Relaxed crystal structures

KNaS3 (Cmc21), relaxed in r2SCAN+rVV10:
{"group": "Cmc2_1", "cell": {"a": 7.156, "b": 8.862, "c": 7.796}, "sites": [["K", "4a", 0, 0.0713, 0], ["Na", "4a", 0, 0.4061, 0.3006], ["S", "4a", 0, 0.2866, 0.6603], ["S", "8b", 0.2332, 0.3317, 0.8133]]}

KNaS2 (P-62m), relaxed in r2SCAN+rVV10:
{"group": "P-62m", "cell": {"a": 7.945, "c": 5.728}, "sites": [["K", "3f", 0.3632, 0, 0], ["Na", "3g", 0.6886, 0, 0.5], ["S", "2e", 0, 0, 0.188], ["S", "4h", "1/3", "2/3", 0.3149]]}

KNaS2 (P63/mmc), relaxed in r2SCAN+rVV10:
{"group": "P6_3/mmc", "cell": {"a": 4.587, "c": 11.465}, "sites": [["K", "2a", 0, 0, 0], ["Na", "2c", "1/3", "2/3", 0.25], ["S", "4f", "1/3", "2/3", 0.6566]]}
